Relaxed structures: MnFeBr4

In MnFeBr4, one Br atom in 16 (next to 3 Mn) was replaced by S or Te. All runs used one cell of 24 atoms, in which the atoms and the lattice relaxed.

MnFeBr4 (R-3m), spin-polarized, relaxed in r2SCAN+rVV10:
{"group": "R-3m", "cell": {"a": 3.769, "c": 37.468}, "sites": [["Br", "6c", 0, 0, 0.2056], ["Br", "6c", 0, 0, 0.3745], ["Fe", "3b", 0, 0, 0.5], ["Mn", "3a", 0, 0, 0]]}

MnFeBr4 (R-3m), spin-polarized, relaxed in rVV10:
{"group": "R-3m", "cell": {"a": 3.813, "c": 37.216}, "sites": [["Br", "6c", 0, 0, 0.2065], ["Br", "6c", 0, 0, 0.3752], ["Fe", "3b", 0, 0, 0.5], ["Mn", "3a", 0, 0, 0]]}

S substituting for Br (next to 3 Mn) in MnFeBr4 (R-3m), 1 in 16, spin-polarized, relaxed in r2SCAN+rVV10:
{"group": "R3m", "cell": {"a": 7.494, "c": 37.404}, "sites": [["Br", "3a", 0, 0, 0.1303], ["Br", "3a", 0, 0, 0.2941], ["Br", "3a", 0, 0, 0.7053], ["Br", "9b", 0.0005, 0.5002, 0.7058], ["Br", "9b", 0.0021, 0.501, 0.1246], ["Br", "9b", 0.1668, 0.3337, 0.6268], ["Br", "9b", 0.1678, 0.3356, 0.2083], ["Fe", "3a", 0, 0, 0.9995], ["Fe", "9b", 0.1669, 0.3337, 0.3329], ["Mn", "3a", 0, 0, 0.4993], ["Mn", "9b", 0.0178, 0.5089, 0.5025], ["S", "3a", 0, 0, 0.869]]}

S substituting for Br (next to 3 Mn) in MnFeBr4 (R-3m), 1 in 16, spin-polarized, relaxed in rVV10:
{"group": "R3m", "cell": {"a": 7.554, "c": 37.206}, "sites": [["Br", "3a", 0, 0, 0.2935], ["Br", "3a", 0, 0, 0.707], ["Br", "3a", 0, 0, 0.8701], ["Br", "9b", 0.0009, 0.5004, 0.7074], ["Br", "9b", 0.0022, 0.5011, 0.1243], ["Br", "9b", 0.167, 0.3339, 0.6267], ["Br", "9b", 0.1675, 0.3351, 0.2094], ["Fe", "3a", 0, 0, 0.0004], ["Fe", "9b", 0.0008, 0.5004, 0.0004], ["Mn", "3a", 0, 0, 0.5008], ["Mn", "9b", 0.1759, 0.3518, 0.8307], ["S", "3a", 0, 0, 0.1312]]}

Te substituting for Br (next to 3 Mn) in MnFeBr4 (R-3m), 1 in 16, spin-polarized, relaxed in r2SCAN+rVV10:
{"group": "R3m", "cell": {"a": 7.547, "c": 37.963}, "sites": [["Br", "3a", 0, 0, 0.1268], ["Br", "3a", 0, 0, 0.2956], ["Br", "3a", 0, 0, 0.7059], ["Br", "9b", 0.0002, 0.5001, 0.7061], ["Br", "9b", 0.0015, 0.5008, 0.1241], ["Br", "9b", 0.002, 0.501, 0.2955], ["Br", "9b", 0.1668, 0.3336, 0.2059], ["Fe", "3a", 0, 0, 0.0005], ["Fe", "9b", 0.0002, 0.5001, 0.0009], ["Mn", "3a", 0, 0, 0.4981], ["Mn", "9b", 0.0069, 0.5034, 0.4993], ["Te", "3a", 0, 0, 0.8777]]}

Te substituting for Br (next to 3 Mn) in MnFeBr4 (R-3m), 1 in 16, spin-polarized, relaxed in rVV10:
{"group": "R3m", "cell": {"a": 7.614, "c": 37.542}, "sites": [["Br", "3a", 0, 0, 0.2933], ["Br", "3a", 0, 0, 0.7061], ["Br", "3a", 0, 0, 0.8735], ["Br", "9b", 0.0001, 0.5, 0.1263], ["Br", "9b", 0.1669, 0.3338, 0.6265], ["Br", "9b", 0.1672, 0.3344, 0.2097], ["Br", "9b", 0.1674, 0.3347, 0.039], ["Fe", "3a", 0, 0, 0.9996], ["Fe", "9b", 0.1673, 0.3347, 0.3327], ["Mn", "3a", 0, 0, 0.5016], ["Mn", "9b", 0.1703, 0.3406, 0.8337], ["Te", "3a", 0, 0, 0.122]]}
